Relaxed crystal structures

FeSi (P21/c), no spin, relaxed in r2SCAN:
{"group": "P2_1/c", "cell": {"a": 4.363, "b": 4.365, "c": 5.054, "beta": 118.24}, "sites": [["Fe", "4e", 0.1873, 0.1478, 0.8959], ["Si", "4e", 0.6872, 0.3468, 0.9166]]}

FeSi (I-4m2), relaxed in r2SCAN:
{"group": "I-4m2", "cell": {"a": 2.545, "c": 8.151}, "sites": [["Fe", "2a", 0, 0, 0], ["Si", "2c", 0, 0.5, 0.25]]}

FeSi (F-43m), no spin, relaxed in r2SCAN:
{"group": "F-43m", "cell": {"a": 5.088}, "sites": [["Fe", "4a", 0, 0, 0], ["Si", "4c", 0.25, 0.25, 0.25]]}
